Relaxed point defects in NbC (Fm-3m)

Each is one defect in a periodic cell, named by the atoms that it adds and removes. Nearby atoms may have rearranged, and its site needn't be the most stable one. Unless it was free, the lattice is the bulk crystal's, which may come from another functional.

Be in place of one C atom (BeC26Nb27), relaxed in r2SCAN:
54
Lattice="6.7226 0 -6.7226 -6.7226 -6.7226 0 0 6.7226 -6.7226" pbc="T T T"
Nb -0.011 -2.222 -11.203
Nb -2.22 -0.014 -11.203
C 0.005 0.003 -11.202
Be 2.245 2.243 -11.203
C 4.486 4.484 -11.202
Nb -2.231 -2.233 -8.956
C 0.004 -2.238 -8.961
C -2.236 0.002 -8.961
Nb 0.001 -0.001 -8.958
C 2.246 0.003 -8.962
C 0.005 2.244 -8.962
C 4.486 2.244 -8.962
C 2.246 4.484 -8.962
Nb -0.011 -4.48 -8.946
Nb 2.244 -2.222 -8.945
Nb -4.478 -0.013 -8.946
Nb -2.22 2.243 -8.945
Nb 2.245 2.243 -8.882
Nb -2.22 -4.48 -6.737
C 0.005 -4.479 -6.721
Nb -4.478 -2.222 -6.737
C -2.236 -2.238 -6.721
Nb 0.001 -2.234 -6.725
C 2.246 -2.239 -6.721
C -4.477 0.003 -6.721
Nb -2.232 -0.001 -6.725
C 0.004 0.002 -6.722
Nb 2.244 -0.013 -6.737
C 4.487 0.002 -6.721
C -2.237 2.244 -6.72
Nb -0.011 2.243 -6.736
C 2.246 2.244 -6.703
C 0.004 4.485 -6.721
Nb -4.476 -4.479 -4.48
C -2.254 -4.479 -4.48
Nb -0.076 -4.479 -4.48
C -4.477 -2.256 -4.48
Nb -2.22 -2.222 -4.481
C 0.005 -2.239 -4.48
Nb 2.245 -2.158 -4.48
Nb -4.477 -0.078 -4.48
C -2.237 0.003 -4.48
Nb -0.011 -0.013 -4.481
C 2.246 0.02 -4.48
Nb -2.157 2.243 -4.48
C 0.022 2.244 -4.48
C -4.477 -4.479 -2.257
C -2.236 -2.238 -2.239
Nb 0.001 -2.234 -2.235
Nb -2.232 -0.002 -2.234
C 0.004 0.002 -2.239
Nb -4.478 -4.479 -0.079
Nb -2.232 -2.233 -0.003
Nb 0.002 -0.001 -0.002
